Relaxed structures from a DFT study of interstitial O in amorphous Ga-Zn oxide (Ga:Zn = 1:1)

They can include metastable forms and reference structures, such as a clean host or a free molecule. Learned potentials proposed many of the starting structures, and made any amorphous part.

A periodic cell (Ga36O91Zn36, charge -2), relaxed in r2SCAN:
163
Lattice="12.6973 0 0 0 12.6973 0 0 0 12.6973" pbc="T T T"
O 8.009 0.881 0.008
Zn 7.025 7.168 0.115
O 0.437 7.304 0.302
Zn 6.781 2.448 0.422
Zn 3.682 1.063 0.802
Ga 0.569 5.552 0.937
O 2.971 11.952 0.994
O 6.774 11.441 1.226
Ga 8.544 12.316 1.317
O 7.818 8.478 1.393
Zn 12.035 8.896 1.391
O 10.477 12.458 1.4
Ga 11.33 1.43 1.526
O 5.828 6.149 1.49
Zn 10.064 4.66 1.577
Zn 1.173 11.789 1.62
O 3.089 8.137 1.793
O 0.475 1.473 1.928
O 7.166 3.332 2.105
O 1.827 4.746 2.112
O 11.801 5.446 2.092
Ga 6.784 9.824 2.136
Zn 1.857 2.835 2.203
O 0.632 10.005 2.23
O 8.665 5.837 2.34
O 10.464 2.883 2.355
Ga 6.945 5.104 2.548
O 3.41 1.795 2.603
Zn 4.667 7.332 2.607
O 10.7 8.07 2.561
Ga 8.904 7.666 2.668
O 8.061 0.61 2.911
Ga 1.864 8.843 2.917
O 5.517 8.991 3.165
Ga 11.743 6.758 3.354
O 0.867 7.298 3.404
O 7.97 10.502 3.38
Ga 7.541 2.247 3.546
Ga 1.989 5.786 3.624
O 4.925 11.876 3.626
Ga 3.623 0.453 3.85
Zn 6.818 12.113 3.752
O 1.873 12.32 3.767
O 11.309 0.837 3.941
Zn 0.512 1.025 3.892
O 3.694 6.27 4.025
Ga 10.478 2.486 4.148
O 6.424 5.178 4.293
O 2.545 9.643 4.439
Zn 4.476 10.12 4.35
O 8.391 7.964 4.457
O 8.804 2.906 4.738
O 6.205 2.102 4.825
Zn 10.706 11.961 4.898
Ga 1.445 10.994 4.984
O 1.491 2.111 5.144
O 1.075 5.13 5.057
O 11.214 6.504 5.052
Ga 8.169 9.859 5.097
Zn 7.219 6.561 5.346
O 12.381 10.891 5.254
O 11.488 3.315 5.513
Zn 5.714 3.844 5.515
O 9.935 10.225 5.481
O 3.931 0.636 5.687
O 7.199 11.586 5.675
Ga 0.63 3.553 5.827
Ga 3.967 6.37 5.854
Zn 9.789 7.506 5.912
Zn 5.767 0.585 6.092
Zn 0.351 6.67 6.119
O 9.746 0.454 6.162
O 5.551 7.284 6.181
Zn 10.494 4.881 6.438
O 8.768 5.924 6.436
O 4.609 10.01 6.366
O 2.428 7.086 6.501
Ga 11.481 9.722 6.493
Zn 2.353 1.15 6.609
Zn 8.048 2.647 6.581
O 4.263 4.687 6.668
O 7.637 9.054 6.815
O 1.865 11.673 6.787
Zn 10.918 1.751 6.897
Ga 8.334 12.331 6.944
O 0.012 8.415 6.966
Ga 5.824 8.845 7.125
O 6.785 3.966 7.325
O 7.151 1.031 7.434
O 9.744 3.206 7.501
Ga 3.378 10.744 7.511
O 12.556 1.039 7.552
O 0.962 3.68 7.63
O 11.751 5.894 7.604
O 10.225 8.435 7.61
O 11.461 11 7.823
Ga 0.273 11.988 7.865
Zn 7.997 5.532 8.104
Ga 5.359 4.76 8.228
Ga 2.355 7.702 8.192
Ga 8.811 9.458 8.276
O 8.571 11.276 8.375
O 2.572 1.565 8.491
Zn 2.737 3.59 8.479
O 2.529 9.491 8.523
Ga 11.866 7.606 8.584
O 4.38 11.781 8.642
O 6.334 6.206 8.812
Zn 0.392 2.23 8.957
Zn 0.003 5.021 9.043
O 5.813 9.034 8.988
O 1.036 6.894 9.207
O 3.733 6.916 9.198
Ga 9.628 3.34 9.323
Zn 7.003 1.09 9.416
Ga 3.668 0.518 9.549
O 4.301 4.043 9.54
O 0.642 11.676 9.647
O 8.886 4.97 9.702
Zn 11.132 10.586 9.702
Ga 5.394 7.411 9.842
O 12.295 9.047 9.828
O 5.16 1.518 9.945
O 11.433 3.469 9.87
Zn 5.598 10.759 9.864
O 8.693 1.923 9.96
O 1.604 4.304 10.049
Zn 1.367 9.839 10.048
O 9.25 9.466 10.081
O 11.242 6.642 10.271
Zn 2.503 6.015 10.417
Zn 8.685 11.322 10.53
O 6.947 12.101 10.512
O 0.675 1.79 10.823
O 10.549 12.097 10.833
Ga 9.696 5.972 11.021
O 2.781 12.508 11.033
Ga 4.756 2.914 11.073
Ga 0.9 0.011 11.16
Zn 12.114 7.945 11.437
Zn 9.519 1.079 11.474
Ga 1.65 3.221 11.515
O 5.533 7.209 11.62
Ga 11.449 3.486 11.745
O 2.326 9.543 11.697
O 5.066 10.859 11.747
O 8.726 7.195 11.922
O 5.853 3.924 12.101
Zn 9.231 9.025 12.14
O 3.216 2.655 12.161
Ga 3.311 11.024 12.161
O 10.186 4.697 12.304
O 2.899 6.003 12.274
Ga 6.265 12.264 12.297
O 10.978 1.896 12.448
O 0.345 4.056 12.538
Zn 4.779 5.54 12.511
O 11.203 9.461 12.472
O 9.021 10.918 12.646
Ga 10.957 11.382 12.563
O 0.108 11.943 12.614
O 5.387 1.129 12.696
Zn 2.454 7.869 12.693

A periodic cell (Ga36O91Zn36, charge -2), relaxed in HSE06:
163
Lattice="12.6973 0 0 0 12.6973 0 0 0 12.6973" pbc="T T T"
O 8.009 0.883 0.001
O 5.392 1.11 0.013
Zn 2.453 7.871 0.01
Zn 7.037 7.174 0.113
O 0.432 7.297 0.306
Zn 6.769 2.446 0.423
Zn 3.69 1.06 0.809
Ga 0.558 5.552 0.946
O 2.968 11.949 0.979
O 6.788 11.428 1.222
Ga 8.544 12.327 1.305
O 7.822 8.473 1.404
Zn 12.023 8.879 1.395
O 10.474 12.48 1.387
Ga 11.33 1.449 1.52
O 5.832 6.15 1.489
Zn 10.061 4.662 1.58
Zn 1.183 11.732 1.597
O 3.072 8.133 1.81
O 0.459 1.524 1.939
O 7.155 3.331 2.111
O 1.821 4.762 2.116
O 11.799 5.446 2.1
Ga 6.791 9.817 2.137
Zn 1.865 2.85 2.213
O 0.624 9.983 2.239
O 8.657 5.837 2.339
O 10.455 2.884 2.361
Ga 6.942 5.102 2.545
O 3.406 1.792 2.607
Zn 4.662 7.331 2.606
O 10.696 8.053 2.568
Ga 8.9 7.66 2.676
O 8.048 0.611 2.896
Ga 1.853 8.832 2.937
O 5.507 8.999 3.148
Ga 11.739 6.749 3.364
O 0.858 7.292 3.421
O 7.962 10.491 3.391
Ga 7.54 2.243 3.543
Ga 1.984 5.787 3.633
O 4.922 11.885 3.632
Zn 6.82 12.103 3.741
O 1.873 12.319 3.774
Ga 3.619 0.455 3.855
Zn 0.51 1.024 3.878
O 11.308 0.836 3.951
O 3.685 6.272 4.031
Ga 10.476 2.478 4.148
O 6.423 5.188 4.285
Zn 4.471 10.124 4.341
O 2.537 9.651 4.441
O 8.391 7.964 4.461
O 8.803 2.884 4.736
O 6.208 2.104 4.82
Zn 10.712 11.957 4.91
Ga 1.443 11 4.989
O 1.476 2.108 5.149
O 1.072 5.121 5.058
O 11.209 6.5 5.056
Ga 8.177 9.861 5.103
Zn 7.219 6.561 5.349
O 12.385 10.882 5.259
O 11.482 3.31 5.513
Zn 5.712 3.849 5.499
O 9.943 10.211 5.484
O 3.933 0.647 5.684
O 7.205 11.597 5.671
Ga 0.622 3.549 5.828
Ga 3.968 6.377 5.854
Zn 9.786 7.503 5.918
Zn 5.773 0.587 6.08
Zn 0.345 6.666 6.124
O 9.749 0.445 6.171
O 5.547 7.294 6.182
Zn 10.491 4.882 6.441
O 8.764 5.927 6.447
O 4.607 10.014 6.368
O 2.431 7.081 6.507
Ga 11.488 9.722 6.5
Zn 2.352 1.147 6.602
Zn 8.049 2.647 6.584
O 4.267 4.696 6.657
O 7.635 9.069 6.816
O 1.863 11.669 6.793
Zn 10.917 1.749 6.893
Ga 8.33 12.338 6.944
O 0.004 8.409 6.971
Ga 5.823 8.851 7.123
O 6.78 3.965 7.315
O 7.152 1.031 7.438
O 9.744 3.205 7.51
Ga 3.376 10.738 7.512
O 12.546 1.034 7.57
O 0.957 3.673 7.628
O 11.748 5.898 7.607
O 10.227 8.441 7.611
O 11.473 10.996 7.826
Ga 0.275 11.99 7.874
Zn 7.991 5.518 8.111
Ga 5.357 4.759 8.212
Ga 2.354 7.696 8.193
Ga 8.823 9.472 8.263
O 8.574 11.281 8.368
O 2.579 1.559 8.487
Zn 2.736 3.574 8.479
O 2.523 9.483 8.513
Ga 11.868 7.606 8.586
O 4.367 11.772 8.651
O 6.325 6.2 8.802
Zn 0.391 2.229 8.962
Zn 0.014 5.02 9.031
O 5.808 9.03 8.982
O 1.038 6.887 9.204
O 3.733 6.922 9.198
Ga 9.633 3.342 9.327
Zn 7.006 1.091 9.424
Ga 3.67 0.516 9.549
O 4.309 4.035 9.52
O 8.893 4.97 9.706
Zn 11.137 10.582 9.704
O 0.641 11.676 9.652
Ga 5.397 7.407 9.832
O 12.304 9.044 9.829
O 11.434 3.477 9.876
Zn 5.597 10.756 9.864
O 5.156 1.515 9.954
O 8.697 1.933 9.967
O 1.614 4.292 10.044
Zn 1.374 9.841 10.045
O 9.256 9.479 10.068
O 11.235 6.654 10.27
Zn 2.507 6.005 10.41
Zn 8.69 11.325 10.528
O 6.949 12.096 10.517
O 0.681 1.785 10.827
O 10.548 12.098 10.838
Ga 9.697 5.977 11.02
O 2.778 12.5 11.024
Ga 4.747 2.922 11.06
Ga 0.903 0.009 11.161
Zn 12.113 7.946 11.437
Zn 9.527 1.092 11.48
Ga 1.648 3.217 11.511
O 5.56 7.205 11.604
Ga 11.453 3.506 11.745
O 2.33 9.547 11.699
O 5.069 10.857 11.748
O 8.735 7.205 11.915
O 3.215 2.652 12.146
O 5.844 3.915 12.092
Zn 9.248 9.035 12.121
Ga 3.318 11.025 12.151
O 10.194 4.711 12.304
O 2.918 6.02 12.258
Ga 6.269 12.256 12.3
O 10.982 1.922 12.448
O 0.352 4.074 12.524
Zn 4.794 5.55 12.504
O 11.21 9.47 12.477
O 9.029 10.923 12.648
Ga 10.954 11.389 12.566
O 0.106 11.951 12.615
